Relaxed surfaces of RbYHf2O6 (P21/m)

Miller indices refer to the conventional cell with roughly a = 5.6 Å, b = 8.1 Å, c = 11.7 Å, beta = 90.1°. A slab's termination, or an adsorbate's site, needn't be the most stable one. Unless it was free, the lattice is the bulk crystal's, which may come from another functional.

A (122) slab (32 Hf, 96 O, 16 Rb and 16 Y atoms), relaxed in r2SCAN+rVV10:
160
Lattice="13.8686 0 0 -4.6508 13.3837 0 0 0 27.2253" pbc="T T F"
Rb 6.173 2.912 7.07
O 8.456 4.14 7.747
O 12.938 0.523 7.929
O 3.819 2.27 8.298
O -1.743 10.18 8.346
O 3.17 11.838 8.291
Rb -1.12 3.313 8.44
O -0.654 6.032 8.369
Rb 8.181 6.72 8.491
O 8.6 9.455 8.45
O 2.856 8.034 8.679
O 5.578 8.679 8.776
Rb 5.807 13.312 8.786
O 8.035 1.544 9.073
O 3.318 5.403 9.098
O 0.43 12.203 9.219
Hf 9.017 3.348 9.342
Y 1.202 6.686 9.34
Hf 0.079 0.173 9.435
O 1.422 1.73 9.386
Hf 2.653 3.427 9.356
Hf 4.516 7.069 9.443
Y 3.562 10.053 9.379
Hf 2.333 13.228 9.421
Hf -2.078 6.731 9.493
Hf -0.213 10.235 9.498
Y -3.549 10.262 9.499
Y 3.576 0.496 9.632
O 10.472 5.246 9.612
Hf 7.087 9.926 9.557
O -0.466 8.198 9.853
O 8.179 11.649 10.033
O -2.869 12.401 10.071
O 10.65 2.518 10.305
O 1.04 4.573 10.369
O 10.522 8.207 10.438
O 5.991 6.069 10.456
O 5.644 1.041 10.568
O 1.71 9.759 10.628
O 5.355 10.657 10.638
O 12.989 0.802 11.018
O 3.471 2.814 10.969
O 8.33 4.207 11.008
O 3.286 12.493 10.956
O 7.551 8.845 11.11
O -1.247 10.404 11.143
O 4.023 7.977 11.156
O -1.552 6.219 11.332
O 1.16 6.997 11.642
Y 10.428 4.909 11.92
O 3.462 0.175 11.95
Hf 11.579 1.884 11.996
Hf 6.952 5.284 12.036
O 9.859 10.505 11.953
O 10.607 0.011 12.091
Rb 8.14 1.679 12.108
O -1.277 3.71 12.119
Hf 0.153 5.144 12.097
Y -0.97 8.309 12.123
Hf 4.813 1.884 12.209
Rb 3.618 5.278 12.178
Hf 9.343 8.496 12.156
Hf -2.345 11.889 12.173
Rb 1.237 1.962 12.259
Hf 2.336 8.631 12.253
Hf 4.687 11.854 12.279
O 5.859 3.638 12.448
O 8.704 6.513 12.356
Rb 1.098 11.903 12.352
Y 8.07 12.209 12.353
Y 5.76 8.806 12.509
O 3.648 10.066 12.928
O 10.219 2.96 13.216
O 6.334 10.883 13.164
O 10.989 8.05 13.315
O -3.71 12.839 13.274
O 5.939 6.693 13.364
O 0.71 9.087 13.436
O 1.422 4.41 13.484
O 6.006 1.041 13.605
O 12.643 1.071 13.62
O -1.292 11.086 13.742
O -0.58 6.409 13.789
O 3.009 7.446 13.91
O 8.059 8.803 13.862
O 3.84 2.657 13.951
O 3.779 12.536 14.01
O 7.664 4.613 14.061
O 10.35 5.43 14.298
Y 8.238 6.69 14.717
O 8.139 11.858 14.777
Y 5.928 3.287 14.872
Rb -0.969 3.593 14.873
Hf 9.311 3.642 14.947
O 5.294 8.983 14.869
Hf -0.033 0.228 15.016
Rb 3.544 0.15 14.967
Hf -2.206 6.865 14.972
Rb -3.489 10.218 15.047
Rb 10.509 0.433 15.117
O 8.042 2.101 15.134
Hf 2.474 3.607 15.052
Hf 4.655 7 15.069
Y 1.1 7.187 15.102
Hf -0.024 10.352 15.128
O 1.406 11.786 15.106
Hf 7.07 0.229 15.23
Hf 7.046 10.212 15.189
O 1.318 1.937 15.275
O 4.139 4.991 15.272
Y 3.57 10.587 15.305
O -1.03 8.499 15.583
O 1.681 9.277 15.894
O 1.376 5.092 16.083
O 6.447 6.651 16.115
O 9.975 7.519 16.069
O 5.66 1.31 16.207
O 5.668 11.289 16.217
O 10.712 3.003 16.269
O -3.341 12.682 16.257
O 8.643 4.839 16.587
O -1.581 5.737 16.598
O 13.005 1.071 16.657
O 3.476 7.289 16.788
O 8.007 9.427 16.769
O -0.911 10.923 16.856
O 3.348 12.978 16.92
O 2.999 3.095 17.154
O 5.819 3.847 17.192
O 0.596 7.298 17.373
Y 1.205 1.616 17.593
O 3.526 10.25 17.613
Y 3.679 5.234 17.727
Hf 0.342 5.261 17.727
Hf 6.912 5.57 17.668
Hf 2.208 8.765 17.733
O 3.358 0.383 17.84
Hf 4.701 1.939 17.79
Hf 11.665 2.268 17.804
Y 10.436 5.443 17.846
Hf 9.482 8.427 17.782
Y -1.073 8.81 17.885
Hf -2.523 12.069 17.869
Hf 4.981 12.148 17.884
O -0.3 3.293 18.006
O -3.189 10.093 18.127
O 10.614 0.568 18.153
Rb 8.191 2.184 18.44
O 8.42 6.817 18.449
O 11.142 7.462 18.546
Rb 5.817 8.776 18.735
O 5.398 6.041 18.775
Rb 1.249 12.183 18.785
O 10.828 3.658 18.934
O 1.872 5.316 18.88
O 0.783 9.464 18.856
O -3.69 13.226 18.927
O 5.711 1.59 19.296
O 5.542 11.356 19.478
Rb 7.825 12.584 20.155

A (10-2) slab (24 Hf, 72 O, 12 Rb and 12 Y atoms), relaxed in r2SCAN+rVV10:
120
Lattice="8.0528 0 0 0 16.2081 0 0 0 28.2252" pbc="T T F"
Rb 6.04 6.333 7.483
Rb 2.013 2.376 7.56
O 0.4 4.652 7.834
O 3.626 4.652 7.834
O 0.669 8.152 8.068
O 3.358 8.152 8.068
Y 2.013 6.25 8.299
Y 2.013 9.921 8.453
O 2.013 12.237 9.374
O 4.075 10.404 9.526
O 8.004 10.404 9.526
Hf 0.03 4.205 9.694
Hf 3.997 4.205 9.694
O 4.336 2.081 9.817
O 7.743 2.081 9.817
O 6.04 8.119 9.847
O 6.04 15.796 9.944
O 2.013 0.194 9.965
O 2.013 3.965 10.019
O 6.04 4.269 9.98
O 0.363 6.257 10.013
O 3.663 6.257 10.013
Hf 4.072 8.249 9.969
Hf 8.007 8.249 9.969
Hf 0.092 12.254 10.216
Hf 3.934 12.254 10.216
Hf 4.056 0.17 10.257
Hf 8.024 0.17 10.257
O 2.013 8.916 10.34
O 6.04 12.595 10.497
O 0.226 14.305 10.727
O 3.801 14.305 10.727
Y 6.04 2.562 11.615
Rb 6.04 6.207 11.907
Y 6.04 14.388 11.866
Rb 2.013 2.183 12.02
Rb 6.04 10.168 12.048
O 0.642 11.899 12.043
O 3.385 11.899 12.043
O 4.556 0.524 12.141
O 7.523 0.524 12.141
O 4.212 3.84 12.069
O 7.867 3.84 12.069
Rb 2.013 6.002 12.112
O 0.101 8.408 12.06
O 3.926 8.408 12.06
Y 2.013 14.05 12.303
Y 2.013 9.827 12.392
O 4.316 14.256 13.476
O 7.763 14.256 13.476
O 2.013 15.953 13.519
O 6.04 3.26 13.969
Hf 4.04 4.012 14.042
Hf 8.039 4.012 14.042
O 2.013 8.028 14.022
O 6.04 12.149 13.958
Hf 0 0 14.113
Hf 4.026 0 14.113
O 4.354 6.007 14.114
O 7.725 6.007 14.114
Hf 0 8.104 14.113
Hf 4.026 8.104 14.113
O 0.328 10.201 14.111
O 3.699 10.201 14.111
O 6.04 8.18 14.203
Hf 0.014 12.196 14.183
Hf 4.012 12.196 14.183
O 2.013 4.059 14.267
O 2.013 12.948 14.256
O 6.04 0.255 14.706
O 0.29 1.952 14.749
O 3.737 1.952 14.749
Y 6.04 6.382 15.834
Y 6.04 2.158 15.922
Rb 6.04 10.206 16.113
O 0.53 15.684 16.084
O 3.496 15.684 16.084
O 4.668 4.309 16.183
O 7.411 4.309 16.183
Rb 2.013 6.04 16.177
O 4.127 7.801 16.166
O 7.952 7.801 16.166
O 0.185 12.368 16.156
O 3.841 12.368 16.156
Rb 6.04 14.025 16.206
Rb 2.013 10.001 16.319
Y 2.013 1.82 16.359
Y 2.013 13.646 16.61
O 4.252 1.903 17.498
O 7.827 1.903 17.498
O 2.013 3.613 17.728
O 6.04 7.292 17.885
Hf 4.119 3.954 18.01
Hf 7.96 3.954 18.01
Hf 0.029 16.038 17.968
Hf 3.997 16.038 17.968
O 4.39 9.951 18.212
O 7.689 9.951 18.212
O 2.013 11.939 18.245
O 6.04 12.243 18.206
O 2.013 0.412 18.281
Hf 0.046 7.959 18.256
Hf 3.981 7.959 18.256
O 6.04 16.014 18.26
O 2.013 8.089 18.378
O 0.31 14.127 18.408
O 3.717 14.127 18.408
Hf 4.056 12.003 18.531
Hf 8.023 12.003 18.531
O 0.048 5.804 18.699
O 3.978 5.804 18.699
O 6.04 3.971 18.852
Y 6.04 6.287 19.772
Y 6.04 9.958 19.926
O 4.695 8.056 20.158
O 7.384 8.056 20.158
O 4.427 11.556 20.391
O 7.652 11.556 20.391
Rb 2.013 9.875 20.742
Rb 6.04 13.833 20.665

A (010) slab (16 Hf, 48 O, 8 Rb and 8 Y atoms), relaxed in r2SCAN+rVV10 with the first 31 atoms held:
80
Lattice="5.6456 0 0 0.0307 11.6578 0 0 0 30.607" pbc="T T F"
O 1.416 4.313 12.237
O 1.834 10.654 12.284
O 4.341 4.184 12.421
Hf 0 0 12.591
Hf 2.797 2.857 12.579
Hf 0.015 5.829 12.591
Hf 2.879 8.801 12.603
O 1.335 7.474 12.761
O 3.842 1.004 12.898
O 4.261 7.345 12.945
O 4.553 10.001 13.206
O 0.634 0.211 14.604
O 2.653 2.83 14.604
Rb 5.578 2.908 14.604
Rb 2.84 5.679 14.604
O 0.115 5.753 14.604
Y 0.033 8.386 14.604
O 2.229 9.237 14.604
Y 2.901 11.422 14.604
O 4.553 10.001 16.003
O 3.842 1.004 16.31
O 4.261 7.345 16.263
O 1.335 7.474 16.447
Hf 0 0 16.617
Hf 2.797 2.857 16.63
Hf 0.015 5.829 16.617
Hf 2.879 8.801 16.605
O 4.341 4.184 16.788
O 1.834 10.654 16.924
O 1.416 4.313 16.972
O 1.123 1.656 17.232
O 4.411 10.072 8.141
O 4.032 1.268 8.169
O 1.441 7.403 8.326
O 4.222 7.226 8.396
Hf 0.074 5.964 8.586
Hf 2.93 8.78 8.62
Hf 2.944 2.878 8.693
O 4.433 4.204 8.68
Hf 5.519 11.607 8.686
O 1.455 4.279 8.828
O 1.649 10.534 8.925
O 1.237 1.58 9.19
Y 0.093 3.274 10.446
Y 2.637 0.203 10.499
Rb 2.883 5.948 10.538
O 5.656 5.903 10.534
Rb 0.114 8.743 10.533
O 3.45 2.471 10.568
O 3.043 8.811 10.591
O 4.965 11.497 10.592
O 1.14 1.636 11.943
Y 2.78 0.292 18.581
O 3.435 2.527 18.65
Y 5.619 3.303 18.644
Rb 0.089 8.715 18.582
O 3.022 8.805 18.612
O 5.02 11.395 18.551
O 5.585 5.729 18.724
Rb 2.834 5.928 18.703
O 1.072 1.715 20.017
O 1.81 10.674 20.276
Hf 5.586 0.034 20.561
Hf 2.91 8.789 20.632
O 3.747 0.895 20.666
Hf 2.802 2.82 20.748
O 1.514 4.384 20.665
O 1.304 7.513 20.701
O 4.418 4.098 20.756
Hf 5.659 5.755 20.815
O 4.2 7.283 20.939
O 4.556 9.958 21.219
Y 0.19 8.423 22.325
Y 2.613 11.552 22.296
O 0.489 0.192 22.488
O 2.715 2.233 22.632
O 2.206 9.27 22.605
O 0.132 6.267 22.813
Rb 2.886 5.713 22.989
Rb 5.642 2.823 23.083

A (102) slab (24 Hf, 72 O, 12 Rb and 12 Y atoms), relaxed in r2SCAN+rVV10 with the first 40 atoms held:
120
Lattice="8.0528 0 0 0 16.2508 0 0 0 27.0672" pbc="T T F"
Y 2.013 14.423 12
Y 2.013 2.348 12.058
O 0.307 3.915 12.224
O 3.719 3.915 12.224
O 4.381 8.531 12.221
O 7.699 8.531 12.221
Rb 2.013 10.504 12.15
Rb 6.04 14.729 12.207
O 4.333 1.054 12.288
O 7.746 1.054 12.288
Rb 2.013 6.49 12.306
O 0.354 12.688 12.292
O 3.672 12.688 12.292
Rb 6.04 10.716 12.362
Y 6.04 2.621 12.454
Y 6.04 6.797 12.512
O 6.04 4.656 13.495
O 0.615 14.798 13.933
O 3.412 14.798 13.933
O 2.013 1.111 13.974
O 4.197 6.544 14.082
O 7.882 6.544 14.082
O 2.013 8.659 14.157
O 6.04 12.891 14.213
Hf 0 0.518 14.281
Hf 4.026 0.518 14.281
O 2.013 4.396 14.349
Hf 4.039 4.516 14.265
Hf 8.041 4.516 14.265
Hf 0 8.643 14.281
Hf 4.026 8.643 14.281
Hf 0.012 12.771 14.297
Hf 4.014 12.771 14.297
O 6.04 8.628 14.406
O 0.17 10.743 14.481
O 3.856 10.743 14.481
O 4.641 2.489 14.629
O 7.438 2.489 14.629
O 6.04 16.176 14.589
O 2.013 12.63 15.067
Rb 2.013 14.526 7.838
Rb 6.04 2.53 7.854
Rb 2.013 10.595 7.938
Rb 6.04 14.7 7.917
O 0.488 0.606 8.236
O 3.538 0.606 8.236
O 0.146 7.711 8.24
O 3.88 7.711 8.24
O 4.428 12.387 8.182
O 7.651 12.387 8.182
O 4.419 4.846 8.288
O 7.661 4.846 8.288
Y 2.013 2.101 8.369
Y 2.013 6.617 8.455
Y 6.04 6.473 8.605
Y 6.04 10.939 8.707
O 6.04 8.672 9.51
O 2.013 4.983 9.91
O 6.04 0.596 9.99
O 0.649 2.477 10.041
O 3.378 2.477 10.041
O 4.083 10.487 10.034
O 7.996 10.487 10.034
O 2.013 12.698 10.026
O 2.013 8.152 10.149
Hf 4.037 0.455 10.211
Hf 8.042 0.455 10.211
Hf 4.071 4.441 10.225
Hf 8.008 4.441 10.225
Hf 4.072 8.486 10.188
Hf 8.007 8.486 10.188
Hf 0.022 12.638 10.153
Hf 4.004 12.638 10.153
O 0.112 14.692 10.339
O 3.914 14.692 10.339
O 6.04 12.469 10.384
O 6.04 3.779 10.524
O 4.677 6.403 10.606
O 7.402 6.403 10.606
O 2.013 0.272 10.979
Y 2.013 14.654 16.027
Y 2.013 10.505 16.196
O 0.456 0.121 16.284
O 3.571 0.121 16.284
O 4.308 4.613 16.328
O 7.772 4.613 16.328
Rb 2.013 6.564 16.31
Rb 6.04 10.726 16.327
O 4.218 13.546 16.268
O 7.862 13.546 16.268
Rb 2.013 2.624 16.39
O 0.301 8.723 16.355
O 3.725 8.723 16.355
Rb 6.04 6.792 16.45
Y 6.04 2.824 16.725
Y 6.04 14.922 16.691
O 6.04 0.714 17.508
O 0.402 10.987 17.848
O 3.625 10.987 17.848
O 2.013 13.479 17.986
Hf 0.009 12.945 18.138
Hf 4.018 12.945 18.138
Hf 0.099 0.58 18.19
Hf 3.927 0.58 18.19
O 4.227 2.583 18.158
O 7.852 2.583 18.158
O 6.04 12.755 18.214
Hf 0.003 4.747 18.294
Hf 4.023 4.747 18.294
Hf 0.05 8.768 18.309
Hf 3.977 8.768 18.309
O 4.03 6.759 18.428
O 8.049 6.759 18.428
O 2.013 4.556 18.518
O 6.04 4.553 18.571
O 6.04 9.016 18.553
O 4.472 14.949 18.587
O 7.607 14.949 18.587
O 2.013 0.567 18.692
O 2.013 8.885 18.794

A (10-4) slab (32 Hf, 96 O, 16 Rb and 16 Y atoms), relaxed in r2SCAN+rVV10 with the first 68 atoms held:
160
Lattice="8.0528 0 0 0 25.3866 0 0 0 26.5839" pbc="T T F"
O 0.354 9.618 11.292
O 3.672 9.618 11.292
O 0.615 15.594 11.39
O 3.412 15.594 11.39
O 4.197 3.08 11.471
O 7.882 3.08 11.471
O 2.013 19.906 11.517
Y 6.04 1.504 11.682
O 0.307 22.434 11.932
O 3.719 22.434 11.932
Rb 2.013 1.395 12.036
O 2.013 7.555 12.017
Hf 0 7.678 11.996
Hf 4.026 7.678 11.996
O 6.04 7.802 11.974
Rb 6.04 13.961 11.956
Hf 0 20.371 11.996
Hf 4.026 20.371 11.996
O 4.333 18.309 12.06
O 7.746 18.309 12.06
Y 2.013 13.852 12.309
O 0.17 12.277 12.521
O 3.856 12.277 12.521
O 6.04 20.837 12.474
O 4.641 25.149 12.601
O 7.438 25.149 12.601
O 4.381 5.738 12.699
O 7.699 5.738 12.699
O 6.04 16.414 13.135
O 2.013 17.307 13.137
Y 6.04 23.029 13.104
Rb 6.04 10.256 13.16
Hf 0.012 16.529 13.225
Hf 4.014 16.529 13.225
O 6.04 3.065 13.447
Hf 4.039 3.842 13.359
Hf 8.041 3.842 13.359
O 2.013 3.958 13.449
Rb 2.013 10.115 13.424
Y 2.013 22.729 13.48
O 0.354 14.633 13.885
O 3.672 14.633 13.885
O 0.615 20.609 13.983
O 3.412 20.609 13.983
O 4.197 8.095 14.063
O 7.882 8.095 14.063
O 2.013 24.921 14.11
Y 6.04 6.52 14.275
O 0.307 2.063 14.524
O 3.719 2.063 14.524
Rb 6.04 18.976 14.548
Hf 0 0 14.588
Hf 4.026 0 14.588
Rb 2.013 6.41 14.628
O 2.013 12.57 14.609
Hf 0 12.693 14.588
Hf 4.026 12.693 14.588
O 6.04 12.817 14.567
O 4.333 23.324 14.652
O 7.746 23.324 14.652
Y 2.013 18.867 14.902
O 6.04 0.466 15.067
O 0.17 17.292 15.113
O 3.856 17.292 15.113
O 4.641 4.778 15.193
O 7.438 4.778 15.193
O 4.381 10.753 15.292
O 7.699 10.753 15.292
O 2.013 6.801 7.61
O 6.04 6.637 7.72
Rb 6.04 25.116 7.874
Hf 0.045 6.347 8.136
Hf 3.982 6.347 8.136
Y 2.013 12.694 8.636
O 0.12 4.54 8.681
O 3.907 4.54 8.681
O 2.013 15.009 8.729
Rb 6.04 9.338 8.776
O 0.663 10.712 8.865
O 3.363 10.712 8.865
Rb 2.013 21.459 9.011
O 4.314 23.185 9.006
O 7.765 23.185 9.006
O 6.04 2.696 9.216
O 2.013 2.415 9.287
O 0.298 17.417 9.397
O 3.728 17.417 9.397
Hf 0.019 2.611 9.539
Hf 4.007 2.611 9.539
O 4.052 13.362 9.484
O 8.027 13.362 9.484
Hf 0.059 15.471 9.501
Hf 3.968 15.471 9.501
O 6.04 15.803 9.598
Y 6.04 21.858 9.568
Y 2.013 9.166 9.746
O 0.169 7.24 9.828
O 3.857 7.24 9.828
O 4.43 0.714 10.026
O 7.649 0.714 10.026
O 4.688 20.154 10.073
O 7.391 20.154 10.073
Y 6.04 18.291 10.305
Rb 6.04 5.23 10.556
O 6.04 11.385 10.583
Hf 4.067 11.563 10.594
Hf 8.012 11.563 10.594
O 2.013 12.227 10.726
Hf 0.035 24.146 10.707
Hf 3.991 24.146 10.707
Rb 2.013 5.103 10.788
Y 2.013 17.819 10.809
O 2.013 24.353 10.83
O 6.04 23.526 10.978
O 2.013 22.232 15.606
Y 6.04 2.553 15.775
Rb 6.04 15.268 15.796
O 6.04 21.405 15.754
O 6.04 8.145 15.857
Hf 4.061 21.612 15.877
Hf 8.018 21.612 15.877
Hf 0.041 8.808 15.99
Hf 3.986 8.808 15.99
O 2.013 8.986 16.001
Rb 2.013 15.141 16.028
Y 2.013 2.081 16.279
O 0.661 0.217 16.51
O 3.365 0.217 16.51
O 0.404 19.658 16.558
O 3.623 19.658 16.558
Y 6.04 11.206 16.838
O 4.196 13.132 16.755
O 7.884 13.132 16.755
O 2.013 4.568 16.986
Hf 4.045 17.761 17.045
Hf 8.034 17.761 17.045
Y 2.013 23.9 17.016
Hf 4.085 4.901 17.083
Hf 7.994 4.901 17.083
O 0.025 7.01 17.099
O 4.001 7.01 17.099
O 4.325 2.954 17.187
O 7.755 2.954 17.187
O 6.04 17.957 17.297
O 2.013 17.675 17.368
O 0.288 22.573 17.578
O 3.738 22.573 17.578
Rb 6.04 24.299 17.573
O 4.689 9.66 17.719
O 7.39 9.66 17.719
Rb 2.013 11.034 17.808
O 6.04 5.363 17.855
Y 6.04 7.677 17.948
O 4.146 15.831 17.903
O 7.933 15.831 17.903
Hf 4.071 14.024 18.448
Hf 8.008 14.024 18.448
Rb 2.013 20.642 18.71
O 2.013 13.734 18.864
O 6.04 13.57 18.974

A (100) slab (16 Hf, 48 O, 8 Rb and 8 Y atoms), relaxed in r2SCAN+rVV10 with the first 32 atoms held:
80
Lattice="8.0528 0 0 0 11.6579 0 0 0 27.1022" pbc="T T F"
O 2.013 0.198 11.558
O 2.013 5.739 12.091
Rb 6.04 8.735 12.116
Y 6.04 3.257 12.202
Hf 0 5.814 12.191
Hf 4.026 5.814 12.191
Y 2.013 8.371 12.181
Hf 0 11.643 12.191
Hf 4.026 11.643 12.191
Rb 2.013 2.893 12.266
O 6.04 5.889 12.292
O 6.04 11.43 12.825
O 0.615 9.984 13.31
O 3.412 9.984 13.31
O 4.197 4.165 13.507
O 7.882 4.165 13.507
O 0.354 7.326 13.596
O 3.672 7.326 13.596
O 0.307 0.984 13.997
O 3.719 0.984 13.997
O 6.04 2.4 14.396
O 6.04 8.806 14.837
Hf 4.039 2.834 15.047
Hf 8.041 2.834 15.047
Rb 2.013 5.657 15.012
Rb 6.04 5.956 15.016
Hf 0.012 8.779 14.981
Hf 4.014 8.779 14.981
Y 2.013 11.4 14.966
Y 6.04 0.213 15.062
O 2.013 2.807 15.191
O 2.013 9.213 15.632
Rb 6.04 5.727 7.841
O 0.087 7.328 7.985
O 3.94 7.328 7.985
O 0.016 0.806 8.645
O 4.01 0.806 8.645
O 6.04 2.848 8.858
O 6.04 9.305 8.886
Rb 2.013 5.698 8.971
Hf 0.019 8.671 9.243
Hf 4.007 8.671 9.243
O 2.013 9.447 9.177
Y 2.013 0.037 9.349
Y 6.04 11.483 9.317
O 2.013 2.642 9.397
Hf 4.129 2.642 9.528
Hf 7.951 2.642 9.528
O 4.316 10.564 10.516
O 7.763 10.564 10.516
O 4.292 4.344 10.697
O 7.787 4.344 10.697
O 0.283 7.562 10.881
O 3.743 7.562 10.881
O 4.619 1.724 11.211
O 7.46 1.724 11.211
O 4.277 10.684 15.884
O 7.802 10.684 15.884
O 4.399 4.384 16.373
O 7.68 4.384 16.373
O 0.188 7.442 16.563
O 3.838 7.442 16.563
O 4.582 1.642 16.691
O 7.498 1.642 16.691
O 2.013 0.22 17.282
Y 2.013 8.402 17.714
Hf 4.053 11.394 17.684
Hf 8.026 11.394 17.684
Y 6.04 3.096 17.855
Hf 4.114 5.659 17.859
Hf 7.965 5.659 17.859
O 6.04 6.233 18.1
O 2.013 6.091 18.238
O 6.04 11.532 18.269
Rb 2.013 2.851 18.417
O 0.45 9.749 18.572
O 3.576 9.749 18.572
O 4.413 4.08 18.97
O 7.666 4.08 18.97
Rb 6.04 8.777 19.301

A (113) slab (32 Hf, 96 O, 16 Rb and 16 Y atoms), relaxed in r2SCAN+rVV10 with the first 68 atoms held:
160
Lattice="9.8346 0 0 -0.0945 18.1364 0 0 0 29.2102" pbc="T T F"
Hf 4.966 4.026 12.204
O 2.946 13.963 12.195
O 5.723 5.918 12.35
O 4.914 8.599 12.346
Hf 4.957 13.211 12.258
Y -0.02 17.803 12.441
O 0.819 15.646 12.633
O 1.176 5.706 12.697
Y 1.685 12.038 12.699
O 6.699 12.428 12.95
O 6.542 3.028 13.007
Hf 6.62 7.728 12.978
Hf 6.573 16.796 12.978
Y 1.721 3.418 13.257
O 2.23 9.75 13.26
O 2.492 17.946 13.324
Y 3.331 15.789 13.515
O 8.326 6.857 13.61
O 7.517 9.538 13.607
Hf 8.283 2.245 13.699
O 0.46 1.493 13.761
Rb 3.35 6.938 13.837
Hf 8.274 11.429 13.752
O 7.815 0.159 13.883
O 3.893 4.247 13.921
O 7.858 15.378 13.893
O 9.299 3.997 13.961
O 9.728 12.986 14.013
O 4.619 13.606 14.345
Rb 5.019 10.543 14.429
Rb 4.98 1.372 14.499
Hf 0.082 5.957 14.464
Hf 0.035 15.026 14.464
O 5.287 16.446 14.583
O 0.177 17.065 14.915
O 6.106 7.668 15.007
O 0.701 7.917 14.967
O 2.184 11.756 15.045
O 2.047 14.673 15.035
Rb 6.649 4.977 15.091
Hf 1.725 0.485 15.176
Hf 1.717 9.669 15.229
O 9.539 10.422 15.166
O 2.482 2.376 15.321
O 1.673 5.058 15.317
Y 6.574 14.262 15.412
O 7.413 12.105 15.604
O 7.77 2.164 15.668
Y 8.279 8.497 15.67
Hf 3.379 4.187 15.95
O 3.458 8.887 15.921
Hf 3.332 13.255 15.95
O 3.207 17.623 15.978
O 8.823 6.209 16.231
Y 8.22 18.013 16.229
O 9.086 14.405 16.295
Y 0.09 12.248 16.487
O 5.085 3.316 16.582
O 4.276 5.997 16.578
Hf 5.033 7.888 16.724
O 6.959 16.088 16.733
Hf 4.948 16.84 16.67
Rb 0.109 3.397 16.808
O 6.058 0.456 16.932
O 0.652 0.705 16.892
O 4.617 11.836 16.864
O 4.48 14.754 16.854
O 6.487 9.445 16.984
O 5.064 3.628 7.818
Rb 1.978 17.693 8.168
O 1.606 2.331 8.569
Hf 6.623 4.214 8.723
Rb 3.547 12.154 8.812
O 6.81 6.294 8.893
O 8.999 0.442 9.025
O 8.27 3.204 8.99
O 7.263 15.065 8.989
O 3.144 14.818 9.124
O 8.811 9.607 9.189
Y 3.491 3.015 9.316
Hf 8.284 7.657 9.399
Hf 8.229 16.696 9.442
O 6.289 17.439 9.414
O 4.259 1.084 9.787
Hf 0.088 2.05 9.799
O 4.48 9.093 9.772
Y 5.206 15.453 9.817
O 0.301 15.942 9.788
O 0.026 6.651 9.886
Hf 0.106 11.141 10.077
O 5.863 3.511 10.391
Y 4.876 7.059 10.409
O 1.706 10.249 10.393
O 0.936 12.932 10.361
O 5.437 13.277 10.368
Y 6.554 1.104 10.488
O 3.616 5.112 10.464
Rb 6.512 10.723 10.518
Hf 1.857 15.001 10.593
Hf 1.66 5.738 10.8
O 1.381 0.754 10.942
O 1.065 3.814 10.877
O 7.308 7.903 11.017
O 2.703 7.51 11.104
O 3.148 16.546 11.124
Hf 3.367 9.502 11.38
Rb 8.302 14.056 11.352
O 7.97 16.928 11.442
Hf 3.349 0.417 11.464
Rb 8.293 4.782 11.497
O 8.602 1.757 11.602
O 3.494 2.578 11.929
O 9.352 11.158 11.933
O 3.859 11.431 11.936
O 5.418 0.085 12.117
O 5.436 15.276 12.133
Rb 0.14 8.478 12.194
O 1.38 10.066 17.335
Hf 6.582 11.556 17.425
O 1.958 13.053 17.51
Rb 1.566 15.929 17.469
Hf 6.686 2.389 17.582
Rb 1.86 7.154 17.643
O 6.744 13.534 17.746
O 2.653 4.12 17.859
O 7.422 4.347 17.861
O 8.835 8.231 18.019
O 8.624 11.262 17.996
Hf 8.331 6.078 18.121
Rb 3.469 1.386 18.292
Hf 8.179 15.094 18.284
O 8.979 16.964 18.317
O 6.41 6.796 18.414
Y 3.506 10.681 18.44
O 8.223 1.404 18.468
O 4.383 8.647 18.547
Y 4.945 4.783 18.68
O 4.315 16.662 18.694
Hf 0.192 0.66 18.827
Hf 9.72 9.953 18.927
Y 4.976 14.344 19.008
O 0.156 5.5 19.125
O 9.701 13.965 19.122
O 5.565 2.796 19.16
Y 6.638 8.915 19.244
O 5.904 10.94 19.198
O 1.026 2.422 19.507
Hf 1.694 4.274 19.546
O 3.7 12.577 19.492
Hf 1.727 13.166 19.503
O 1.277 11.204 19.803
O 6.867 15.128 19.766
O 1.489 17.805 19.84
O 3.36 4.988 20.216
O 2.665 14.805 20.237
O 8.404 9.635 20.326
Hf 3.08 16.745 20.312
Rb 6.505 17.946 20.459
Rb 7.82 12.418 20.849
O 4.17 17.337 21.65
